Relaxed structures: amorphous SiO2/HfO2 with an oxide layer of 75% Tb and 25% Te

Each slab has the added oxide between SiO2 below and HfO2 above. Learned potentials melted, quenched and relaxed it. DFT then relaxed only its middle, for up to 12 steps.

A slab (Hf24O109Si24Tb6Te2), relaxed in r2SCAN:
165
Lattice="10.5 0 0 0 10.5 0 0 0 29" pbc="T T F"
O 4.05 3.231 5
O 6.595 4.036 5.073
O 1.349 4.02 5.253
O 7.47 6.649 5.263
O 6.12 1.372 5.41
O 5.039 7.69 5.418
O 3.249 5.728 5.483
Si 5.555 2.891 5.585
O 6.96 9.418 5.62
Si 2.902 4.169 5.733
O 9.084 4.483 5.672
Si 7.578 5.099 5.837
Si 6.583 7.89 5.9
O 8.576 0.774 6.092
Si 0.034 3.964 6.237
Si 3.808 7.034 6.247
Si 7.029 0.372 6.346
O 2.605 8.134 6.357
O 0.008 2.388 6.625
O 0.534 10.145 6.589
Si 9.966 0.881 6.902
O 5.448 2.96 7.191
Si 1.488 8.949 7.243
O 2.979 3.756 7.324
O 0.316 5.029 7.429
O 6.995 5.216 7.373
O 6.71 7.757 7.524
O 4.504 6.445 7.621
O 0.514 7.755 7.799
O 6.599 0.377 7.971
Si 4.164 3.02 8.148
Si 6.077 6.374 8.091
O 2.411 9.719 8.329
O 9.461 0.794 8.431
Si 0.559 6.25 8.44
O 3.743 1.508 8.557
Si 7.721 10.353 9.026
O 1.971 5.928 9.231
O 8.264 8.938 9.207
Si 2.724 0.517 9.292
O 1.353 1.404 9.36
O 4.568 3.834 9.496
O 9.974 6.365 9.612
O 5.914 6.135 9.671
Si 10.466 0.8 9.86
O 7.657 3.434 10.017
O 7.369 0.707 10.35
Si 4.953 5.07 10.466
O 0.078 9.881 10.463
O 9.653 1.889 10.705
O 3.297 0.29 10.786
Si 8.083 2.055 10.759
Si 2.073 5.963 10.846
Tb 9.474 8.067 10.881
O 3.614 5.577 11.187
O 1.862 7.486 11.365
Si 7.446 4.17 11.482
O 5.973 4.714 11.698
O 1.012 4.997 11.677
O 5.272 9.472 11.736
O 8.774 4.996 11.831
O 7.697 8.343 12.055
O 7.484 2.606 12.204
Si 3.957 10.307 12.197
Si 10.212 4.58 12.545
Si 6.479 9.052 12.758
Si 1.734 8.189 12.852
O 2.735 9.467 12.925
O 10.165 2.995 13.021
O 0.126 8.394 12.996
O 4.481 0.801 13.392
O 6.915 10.354 13.683
O 5.665 8.068 13.795
O 10.074 5.221 14.004
Hf 6.571 1.855 14.125
O 2.075 7.228 14.09
O 5.117 3.33 14.263
O 7.728 3.649 14.598
O 8.702 1.342 14.798
Te 9.475 3.109 14.851
Tb 10.209 7.235 14.873
Si 6.313 7.679 15.227
O 7.939 7.732 15.171
Te 3.826 3.712 15.529
Tb 4.049 0.129 15.587
O 3.017 2.064 15.693
O 5.484 6.406 15.788
Tb 8.226 9.96 15.899
O 6.09 1.419 15.962
Tb 3.02 7.139 16.064
O 5.96 9.049 16.144
O 1.013 6.003 16.276
O 10.17 8.901 16.33
O 2.527 9.193 16.272
O 4.822 3.668 17.181
O 10.067 0.623 17.84
Hf 0.942 9.377 17.779
O 7.386 0.219 17.933
O 4.756 0.266 17.883
O 7.297 3.713 17.937
O 10.088 3.764 17.945
Tb 6.045 5.64 17.892
O 4.532 7.564 17.914
O 2.087 0.596 18.019
Hf 6.113 2.005 18.023
O 2.147 3.808 18.017
O 7.306 7.522 18.001
Hf 0.884 5.44 18.148
O 1.831 7.394 18.138
Hf 5.921 9.077 18.337
Hf 0.762 2.16 18.471
O 9.739 5.861 19.212
O 9.816 8.98 19.212
Hf 8.611 3.882 19.436
O 4.496 5.538 19.446
Hf 3.437 0.38 19.522
Hf 8.746 0.352 19.477
O 4.626 2.23 19.458
Hf 3.316 7.437 19.538
Hf 3.449 3.878 19.567
Hf 8.545 7.43 19.555
O 7.314 2.018 19.843
O 9.839 2.129 19.89
O 4.581 9.149 19.87
O 2.064 9.231 19.9
O 2.09 2.139 20.048
O 2.009 5.585 19.979
O 7.343 5.586 19.956
O 7.307 9.184 20.002
O 3.215 0.385 21.636
O 8.464 0.386 21.63
O 3.213 3.881 21.637
O 8.462 3.883 21.632
O 3.21 7.38 21.63
O 8.46 7.381 21.625
O 0.685 0.385 21.83
O 5.932 0.381 21.827
O 0.683 3.882 21.831
O 5.932 3.88 21.829
O 0.679 7.383 21.82
O 5.93 7.381 21.819
Hf 1.799 2.134 22.121
Hf 7.048 2.131 22.114
Hf 1.796 5.634 22.114
Hf 7.046 5.632 22.108
Hf 1.796 9.131 22.112
Hf 7.046 9.131 22.107
Hf 4.461 0.379 23.221
Hf 9.71 0.381 23.217
Hf 4.46 3.88 23.222
Hf 9.708 3.882 23.22
Hf 4.46 7.379 23.215
Hf 9.707 7.382 23.212
O 0.353 2.132 23.644
O 3.162 2.135 23.601
O 5.605 2.128 23.641
O 8.411 2.134 23.592
O 0.352 5.635 23.638
O 3.161 5.635 23.592
O 5.604 5.633 23.636
O 8.409 5.637 23.588
O 0.354 9.129 23.637
O 3.163 9.13 23.587
O 5.606 9.127 23.637
O 8.412 9.133 23.582

A slab (Hf24O109Si24Tb6Te2), relaxed in r2SCAN:
165
Lattice="10.5 0 0 0 10.5 0 0 0 29" pbc="T T F"
O 5.556 5.339 5.136
O 2.915 6.08 5.163
O 3.831 10.454 5.176
O 4.749 7.971 5.257
O 6.627 9.704 5.28
O 1.243 9.675 5.411
Si 4.431 6.442 5.642
O 7.293 3.114 5.689
O 9.223 9.119 5.679
Si 5.069 9.499 5.716
O 1.045 4.351 5.797
O 0.517 7.113 5.795
Si 2.395 0.167 5.974
O 1.891 1.73 6.029
O 9.864 2.401 6.1
Si 6.113 4.17 6.135
Si 1.555 5.878 6.053
Si 0.204 8.68 6.187
Si 7.862 9.688 6.357
Si 0.844 2.901 6.534
O 4.822 3.277 6.607
Si 8.362 2.306 6.666
O 8.015 0.734 6.845
O 4.457 6.346 7.256
O 5.171 9.845 7.315
O 6.718 4.893 7.474
O 2.683 10.059 7.461
O 1.917 5.953 7.634
O 7.599 8.615 7.572
O 0.293 8.938 7.794
O 8.348 3.036 8.137
O 0.941 3.118 8.147
Si 4.509 2.993 8.187
Si 3.371 5.82 8.319
Si 4.021 10.445 8.296
O 3.85 1.557 8.386
Si 7.117 3.914 8.717
O 3.652 4.265 8.736
O 5.897 2.901 9.017
Si 7.807 8.408 9.145
O 9.169 7.562 9.287
Si 0.099 8.284 9.28
O 9.924 1.358 9.502
Si 0.386 2.652 9.601
O 3.439 6.721 9.666
O 6.666 7.513 9.809
O 4.218 9.845 9.79
O 7.413 4.873 9.945
O 1.019 7.168 9.927
O 8.064 9.845 9.951
O 0.161 9.533 10.307
Si 9.465 0.12 10.448
O 10.303 3.913 10.485
O 1.607 2.432 10.733
Si 6.816 6.155 10.74
Si 2.241 6.575 10.74
O 2.122 5.041 11.159
O 5.37 5.936 11.353
Si 1.11 3.838 11.517
Te 3.998 10.369 11.652
O 7.974 6.471 11.827
O 5.45 0.94 11.943
O 9.177 0.531 11.957
O 2.391 7.335 12.215
O 4.911 8.925 12.42
O 10.22 7.378 12.693
Tb 7.22 10.143 12.792
O 8.408 3.589 12.934
O 0.872 3.781 13.089
Tb 4.698 6.782 13.13
Si 8.687 7.021 13.157
Si 1.159 7.623 13.363
O 1.387 9.221 13.633
Tb 9.72 2.068 13.69
O 6.278 5.219 13.697
O 7.861 8.275 13.682
Si 7.749 4.527 13.993
O 7.824 1.084 14.161
O 1.406 1.36 14.254
O 8.726 5.837 14.31
O 3.639 5.318 14.534
O 1.321 6.761 14.684
Tb 1.418 4.663 15.164
O 6.059 9.782 15.245
Te 1.354 10.317 15.211
O 7.199 3.707 15.345
Hf 5.311 4.747 15.411
O 5.495 7.076 15.55
Tb 6.396 1.546 15.612
O 10.061 3.297 15.636
O 9.997 10.289 15.556
O 4.554 2.954 15.8
Si 6.264 8.426 16.069
O 7.658 8.157 16.956
O 7.998 1.503 17.235
O 2.693 4.731 17.261
Hf 9.297 3.294 17.436
O 0.119 5.232 17.351
O 2.786 1.397 17.543
O 5.325 4.898 17.491
O 8.091 5.029 17.519
O 2.693 8.688 17.497
O 5.309 8.71 17.471
O 0.032 1.465 17.596
Tb 3.883 6.762 17.598
O 10.322 8.47 17.586
Hf 9.36 10.342 17.603
O 5.319 1.312 17.664
Hf 3.965 3.121 17.817
Hf 9.216 6.711 17.807
Hf 3.869 10.249 18.076
Hf 6.684 4.944 19.031
Hf 1.356 4.957 18.98
Hf 1.3 8.473 19.038
O 7.77 10.123 18.965
Hf 1.353 1.521 19.086
Hf 6.741 1.459 19.066
Hf 6.595 8.429 19.093
O 7.75 3.182 19.154
O 2.389 6.707 19.163
O 2.505 3.233 19.304
O 10.454 3.328 19.333
O 7.789 6.8 19.268
O 5.239 6.777 19.423
O 10.443 10.238 19.441
O 5.236 3.221 19.467
O 10.407 6.702 19.49
O 2.469 10.241 19.486
O 5.237 10.142 19.58
O 6.349 1.477 21.149
O 1.099 1.477 21.151
O 1.101 4.977 21.154
O 6.351 4.979 21.151
O 1.104 8.472 21.156
O 6.351 8.475 21.152
O 3.823 1.485 21.345
O 9.072 1.476 21.343
O 3.821 4.988 21.347
O 9.073 4.98 21.347
O 3.823 8.482 21.347
O 9.075 8.477 21.347
Hf 4.938 3.236 21.633
Hf 10.188 3.228 21.634
Hf 4.94 6.734 21.636
Hf 10.192 6.729 21.639
Hf 4.938 10.233 21.633
Hf 10.189 10.228 21.634
Hf 2.353 1.483 22.735
Hf 7.6 1.476 22.734
Hf 2.352 4.984 22.739
Hf 7.603 4.978 22.736
Hf 2.355 8.481 22.74
Hf 7.604 8.477 22.736
O 1.056 3.234 23.109
O 6.306 3.232 23.108
O 1.061 6.728 23.114
O 6.311 6.729 23.11
O 1.057 10.233 23.109
O 6.305 10.231 23.108
O 3.499 3.235 23.159
O 8.748 3.225 23.157
O 3.504 6.736 23.166
O 8.753 6.729 23.164
O 3.499 10.235 23.158
O 8.748 10.227 23.158

A slab (Hf24O109Si24Tb6Te2), relaxed in r2SCAN:
165
Lattice="10.5 0 0 0 10.5 0 0 0 29" pbc="T T F"
O 7.792 6.409 5.131
O 9.318 0.576 5.245
O 5.131 6.697 5.239
O 4.4 3.028 5.322
O 6.5 4.325 5.284
O 0.735 9.336 5.269
O 9.634 3.344 5.415
O 1.735 3.892 5.506
O 2.828 7.731 5.528
O 7.236 1.981 5.57
O 10.344 5.91 5.622
Si 6.416 5.857 5.706
Si 8.843 1.992 5.905
Si 5.953 2.95 5.886
O 9.013 8.357 5.885
Si 0.259 4.372 6.026
Si 9.833 9.723 5.981
Si 9.035 6.769 6.087
Si 2.049 9.017 6.126
Si 3.193 3.701 6.235
O 2.794 10.474 6.234
Si 3.943 6.858 6.342
O 3.531 5.275 6.716
O 6.294 5.914 7.335
O 3.059 2.506 7.357
O 9.304 1.963 7.474
O 5.747 2.725 7.475
Si 2.815 0.906 7.586
O 4.352 7.884 7.578
O 1.593 8.544 7.609
O 9.842 10.011 7.581
O 0.318 4.396 7.653
O 8.743 6.346 7.659
Si 10.226 0.905 8.308
O 1.346 0.961 8.277
Si 7.461 5.685 8.437
O 3.918 0.04 8.472
O 7.516 4.09 8.754
Si 4.203 8.927 8.879
Si 6.164 3.068 9.003
O 2.521 4.534 9.085
Si 0.954 4.911 9.066
Si 1.426 8.065 9.14
O 0.913 6.536 9.209
O 2.917 8.351 9.741
O 4.952 3.852 9.753
O 6.958 6.371 9.765
O 5.524 8.854 9.806
O 9.742 0.887 9.857
O 0.299 8.932 9.903
O 6.913 2.058 9.962
O 8.115 9.331 9.979
Si 3.443 4.071 10.333
O 0.186 4.186 10.312
Si 9.568 9.807 10.451
Tb 8.694 3.099 10.635
O 2.736 2.675 10.841
Si 6.763 9.047 10.87
Si 7.112 6.119 11.374
O 8.277 5.011 11.546
O 3.198 5.112 11.545
O 7.197 7.712 11.765
O 1.608 0.564 11.97
O 9.685 9.94 12.03
O 6.474 10.125 11.983
Si 2.806 1.671 12.146
O 5.858 5.619 12.239
O 4.257 1.064 12.251
Tb 1.242 4.331 12.545
Si 0.328 0.185 12.923
O 10.108 1.639 13.286
O 2.365 2.642 13.386
Te 6.295 3.488 13.405
Tb 4.123 6.418 13.351
O 4.135 8.718 13.578
Hf 5.264 10.418 13.579
O 1.853 6.061 13.723
O 4.593 3.99 14.018
O 0.691 9.762 14.142
O 6.392 1.716 14.297
O 10.401 3.987 14.342
O 7.325 4.402 14.64
Te 7.271 7.639 14.596
Si 10.225 2.413 14.749
O 3.811 0.645 14.941
O 6.718 9.39 14.856
O 5.628 6.849 15.071
Tb 2.528 9.394 15.139
Si 1.85 5.872 15.356
Hf 3.398 2.655 15.463
O 0.964 1.829 15.646
O 8.881 2.344 15.63
O 2.523 4.474 15.705
O 2.845 7.1 15.865
Tb 9.041 4.782 16.207
O 0.491 6.236 16.17
O 8.084 7.055 16.23
Hf 6.93 2.099 16.403
O 5.098 2.774 16.386
Tb 5.02 7.109 17.32
O 2.162 9.43 17.295
O 2.787 2.3 17.433
O 7.352 3.771 17.399
O 10.369 3.656 17.63
Hf 0.775 1.911 17.707
Hf 1.377 7.388 17.774
O 6.506 8.709 17.783
O 6.894 0.918 17.93
O 10.043 8.375 17.991
O 9.785 0.722 18.127
Hf 8.161 7.543 18.245
O 3.309 7.539 18.43
O 8.972 5.755 18.456
O 6.432 6.154 18.625
O 1.186 5.942 19.019
O 4.467 0.566 19.101
Hf 6.802 4.301 19.206
Hf 3.122 9.457 19.169
O 1.705 0.626 19.272
Hf 3.358 2.211 19.328
Hf 6.39 10.088 19.282
Hf 10.377 4.584 19.407
Hf 10.306 9.871 19.379
O 1.447 3.181 19.729
O 5.014 3.37 19.703
O 8.326 9.071 19.748
O 1.373 8.602 19.808
O 8.512 3.587 19.901
O 4.975 8.774 19.866
O 3.208 7.039 21.444
O 6.709 7.039 21.446
O 10.208 7.038 21.444
O 3.205 1.788 21.452
O 6.706 1.789 21.454
O 10.208 1.787 21.452
O 3.205 4.314 21.639
O 6.706 4.315 21.642
O 10.208 4.314 21.642
O 3.213 9.567 21.641
O 6.711 9.568 21.638
O 10.207 9.566 21.642
Hf 1.456 3.197 21.934
Hf 4.955 3.2 21.931
Hf 8.456 3.199 21.933
Hf 1.46 8.451 21.924
Hf 4.961 8.451 21.925
Hf 8.458 8.45 21.927
Hf 3.21 0.534 23.035
Hf 6.71 0.535 23.035
Hf 10.208 0.534 23.036
Hf 3.207 5.787 23.027
Hf 6.708 5.787 23.029
Hf 10.209 5.786 23.029
O 1.456 1.827 23.41
O 4.953 1.831 23.408
O 8.46 1.829 23.408
O 1.456 7.079 23.397
O 4.958 7.082 23.399
O 8.46 7.08 23.401
O 1.458 4.637 23.459
O 4.955 4.641 23.453
O 8.457 4.639 23.456
O 1.461 9.885 23.455
O 4.963 9.888 23.457
O 8.456 9.886 23.46

A slab (Hf24O109Si24Tb6Te2), relaxed in r2SCAN:
165
Lattice="10.5 0 0 0 10.5 0 0 0 29" pbc="T T F"
O 3.676 7.601 5.027
O 5.307 5.463 5.242
O 3.082 10.198 5.16
O 2.122 2.226 5.323
O 2.661 4.949 5.317
O 0.123 4.007 5.518
O 5.762 9.239 5.533
Si 3.829 6.07 5.624
Si 4.127 9.036 5.705
O 0.396 0.261 5.751
O 7.866 4.524 5.775
O 7.292 7.121 5.767
O 8.358 9.813 5.83
Si 1.979 0.696 5.899
O 8.884 2.026 5.876
Si 1.704 3.715 5.88
Si 6.698 5.622 6.122
Si 9.169 3.607 6.2
Si 7.172 8.71 6.199
Si 9.377 0.523 6.329
O 3.804 6.419 7.206
O 4.008 9.13 7.322
O 2.336 0.606 7.494
O 1.901 3.538 7.482
O 6.119 5.39 7.674
O 9.402 3.874 7.786
O 7.287 8.563 7.833
O 9.405 0.626 7.956
O 8.967 6.445 8.069
Si 3.455 10.267 8.318
Si 4.685 5.792 8.398
Si 9.754 5.168 8.691
O 0.86 5.498 8.743
Si 8.414 7.812 8.744
O 4.608 0.813 8.84
Si 1.974 4.294 8.88
O 3.549 4.768 9.094
O 9.548 8.897 9.247
Si 9.52 0.044 9.421
O 5.077 6.8 9.613
O 2.789 9.648 9.729
O 1.174 3.313 9.899
O 7.676 7.187 10.032
O 8.054 0.39 10.076
O 0.243 0.867 10.073
O 9.414 4.799 10.233
Si 4.485 1.395 10.36
O 3.079 2.171 10.489
O 5.918 2.134 10.562
Si 6.212 7.235 10.71
Si 1.384 1.88 10.833
Si 7.352 1.511 10.985
O 6.038 8.812 11.137
O 8.384 2.688 11.195
Si 9.634 3.679 11.382
Si 2.874 9.975 11.359
O 4.34 0.218 11.5
O 1.816 0.599 11.894
O 0.395 2.731 12.005
O 6.208 6.322 12.026
O 8.39 8.953 12.269
O 7.041 0.674 12.384
Si 6.841 9.492 12.37
O 2.712 8.767 12.452
O 9.383 4.501 12.749
Te 1.846 6.629 12.79
O 0.054 7.232 12.801
Tb 7.538 5.421 13.429
Si 9.38 8.306 13.394
O 6.625 3.331 13.479
O 6.05 9.294 13.747
O 1.744 4.988 13.864
O 10.2 9.467 14.108
O 8.335 7.383 14.232
Tb 0.098 3.468 14.289
Te 6.999 1.889 14.521
O 2.497 7.233 14.484
O 8.858 1.778 14.585
Tb 2.743 9.338 14.797
O 9.126 5.012 15.32
O 6.162 5.739 15.316
Tb 6.459 8.04 15.396
Tb 9.85 0.038 15.922
O 0.837 1.956 15.926
Tb 2.821 5.529 15.972
O 7.135 3.242 16.091
O 4.346 8.63 16.127
O 4.499 3.959 16.312
Si 6.043 4.467 16.271
O 1.165 9.241 16.27
O 0.853 4.621 16.374
O 7.991 9.262 16.353
Si 9.912 5.399 16.631
O 10.065 6.827 17.404
Hf 1.027 2.813 17.678
O 2.652 7.022 17.729
O 9.471 1.863 17.835
O 6.257 7.349 17.834
O 2.837 1.857 17.871
O 6.339 4.708 17.895
O 9.43 4.504 17.956
O 2.635 4.383 18.094
Hf 1.054 8.5 18.137
O 6.088 9.84 18.136
O 6.086 2.126 18.168
Hf 4.454 8.506 18.191
O 2.744 9.627 18.23
O 9.76 9.613 18.162
Hf 7.814 8.695 18.262
Hf 4.313 3.146 18.418
Hf 7.882 3.088 18.385
O 0.909 1.744 19.479
Hf 2.616 5.827 19.528
Hf 6.254 5.989 19.518
O 8.093 7.022 19.541
Hf 2.66 0.584 19.592
Hf 9.701 0.609 19.579
Hf 6.092 0.67 19.639
Hf 9.782 5.816 19.601
O 4.432 6.982 19.611
O 0.908 7.048 19.668
O 4.331 1.776 19.93
O 7.944 1.756 19.867
O 0.876 4.542 20.023
O 4.501 4.5 19.957
O 7.877 4.474 19.993
O 4.455 9.74 20.044
O 0.939 9.76 20.023
O 7.901 9.776 20.006
O 2.676 0.408 21.679
O 6.176 0.41 21.673
O 9.667 0.41 21.675
O 2.678 5.659 21.683
O 6.18 5.662 21.685
O 9.669 5.66 21.687
O 2.68 3.131 21.872
O 6.177 3.133 21.877
O 9.675 3.134 21.875
O 2.679 8.38 21.875
O 6.182 8.38 21.878
O 9.678 8.38 21.875
Hf 0.928 4.247 22.164
Hf 4.429 4.247 22.166
Hf 7.926 4.25 22.169
Hf 0.928 9.495 22.16
Hf 4.431 9.494 22.159
Hf 7.928 9.496 22.159
Hf 2.678 1.658 23.262
Hf 6.177 1.656 23.262
Hf 9.674 1.659 23.261
Hf 2.679 6.91 23.267
Hf 6.18 6.909 23.271
Hf 9.678 6.91 23.271
O 0.921 0.363 23.631
O 4.43 0.36 23.632
O 7.923 0.363 23.633
O 0.929 5.613 23.638
O 4.429 5.612 23.64
O 7.926 5.613 23.649
O 0.929 2.803 23.684
O 4.426 2.803 23.691
O 7.926 2.805 23.691
O 0.929 8.056 23.689
O 4.429 8.055 23.689
O 7.931 8.058 23.693

A slab (Hf24O109Si24Tb6Te2), relaxed in r2SCAN:
165
Lattice="10.5 0 0 0 10.5 0 0 0 29" pbc="T T F"
O 2.317 4.683 5.017
O 4.77 3.497 5.21
O 10.159 4.002 5.179
O 4.715 6.122 5.287
O 7.372 3.883 5.569
Si 3.841 4.795 5.609
O 1.594 2.268 5.79
Si 1.159 3.825 5.805
O 6.919 7.622 5.821
O 6.469 1.469 6.042
Si 6.066 3.047 6.093
Si 8.874 3.632 6.131
O 2.811 0.039 6.163
O 8.157 9.908 6.163
Si 5.41 7.195 6.297
O 8.982 2.022 6.424
O 4.389 8.449 6.365
O 9.612 7.793 6.577
Si 7.846 0.887 6.72
Si 8.081 8.376 6.705
Si 2.26 1.358 6.939
Si 3.17 9.232 7.056
O 3.602 4.779 7.208
O 1.856 8.238 7.223
O 1.033 4.197 7.392
O 8.996 4.578 7.453
O 5.712 3.369 7.665
Si 0.318 7.854 7.698
O 3.384 2.216 7.751
O 5.585 6.609 7.812
O 1.217 0.791 8.042
Si 4.162 3.597 8.15
O 7.768 0.681 8.305
Si 10.361 4.846 8.306
O 7.567 8.204 8.264
O 3.718 9.927 8.432
O 0.245 6.421 8.472
O 10.392 9.069 8.675
Si 6.359 7.414 8.992
Si 0.49 10.489 9.208
O 4.248 3.928 9.704
O 9.854 0.925 9.823
Si 8.253 1.108 9.789
O 10.161 4.179 9.761
O 5.55 8.593 9.772
Si 4.079 9.23 9.875
O 6.709 6.273 10.058
O 8 2.659 10.208
O 3.152 7.944 10.327
O 1.526 10.357 10.448
O 2.433 2.392 10.575
O 2.434 5.311 10.783
O 4.016 0.009 10.896
O 7.706 0.002 10.856
Si 9.091 3.703 10.92
Si 3.169 3.835 10.908
Si 2.621 0.854 11.125
Si 2.682 6.804 11.397
O 8.198 7.857 11.403
O 8.411 5.067 11.525
Si 7.46 6.381 11.497
O 1.21 7.368 11.946
Si 8.176 9.394 11.944
O 9.771 2.895 12.12
O 3.781 3.707 12.383
O 2.332 0.962 12.699
O 6.406 6.345 12.747
O 3.658 6.705 12.71
O 9.593 9.815 12.706
Tb 0.17 1.343 13.217
O 7.217 9.446 13.253
O 1.033 5.179 13.518
Hf 4.822 5.185 13.621
Te 0.879 7.045 13.795
O 9.511 7.201 13.824
O 5.789 3.327 13.871
Tb 3.56 2.075 14.259
Tb 5.571 8.344 14.316
O 1.254 2.711 14.648
O 4.733 0.035 14.7
Hf 8.917 9.352 14.709
Si 1.517 4.294 14.872
O 3.156 4.397 14.903
O 9.642 0.648 15.12
O 5.285 6.177 15.215
Te 6.926 2.699 15.295
O 2.363 0.422 15.469
O 7.424 4.473 15.649
O 7.351 8.361 15.56
Tb 8.487 6.417 15.832
O 0.524 4.96 15.967
O 10.058 8.381 16.043
Si 3.729 10.192 15.966
O 5.219 2.405 16.135
O 4.264 8.643 16.261
Tb 0.506 1.231 16.948
Tb 5.605 4.812 17.248
O 3.962 0.374 17.448
O 7.078 2.838 17.616
O 1.8 3.109 17.638
O 6.97 6.631 17.6
O 9.525 6.311 17.691
O 1.553 9.844 17.713
O 9.752 2.964 17.932
O 1.498 6.695 17.874
Hf 5.537 8.132 17.931
O 6.472 10.046 17.91
Hf 0.213 8.362 17.985
Hf 0.438 4.695 18.052
O 9.491 10.396 18.074
Hf 5.529 1.499 18.216
O 4.419 6.342 18.189
O 4.586 3.363 18.525
O 4.072 8.546 19.238
Hf 8.017 9.919 19.249
Hf 2.857 2.897 19.32
Hf 8.252 3.199 19.258
Hf 8.216 6.453 19.288
Hf 2.844 6.78 19.293
Hf 2.832 10.17 19.26
O 9.283 8.23 19.415
O 6.934 4.766 19.627
O 9.523 4.823 19.637
O 4.196 1.208 19.719
O 1.583 1.291 19.737
O 7.143 1.346 19.724
O 1.903 4.803 19.679
O 6.782 8.176 19.706
O 1.577 8.389 19.801
O 2.8 3.05 21.412
O 8.051 3.047 21.415
O 8.048 6.546 21.414
O 2.796 6.557 21.41
O 2.802 10.048 21.408
O 8.053 10.041 21.416
O 0.275 3.05 21.604
O 5.527 3.048 21.609
O 5.523 6.548 21.606
O 0.271 6.55 21.603
O 0.276 10.049 21.603
O 5.528 10.048 21.608
Hf 1.393 1.299 21.893
Hf 6.643 1.297 21.901
Hf 1.389 4.801 21.894
Hf 6.639 4.8 21.9
Hf 1.392 8.3 21.892
Hf 6.641 8.298 21.899
Hf 4.055 3.047 22.996
Hf 9.307 3.047 22.997
Hf 4.052 6.549 22.994
Hf 9.305 6.548 22.996
Hf 4.055 10.046 22.993
Hf 9.31 10.045 22.995
O 2.764 1.3 23.365
O 5.204 1.297 23.422
O 8.016 1.3 23.371
O 10.456 1.297 23.416
O 2.76 4.803 23.365
O 5.201 4.798 23.422
O 8.014 4.8 23.37
O 10.454 4.799 23.419
O 2.763 8.304 23.366
O 5.203 8.296 23.421
O 8.014 8.297 23.372
O 10.456 8.298 23.419
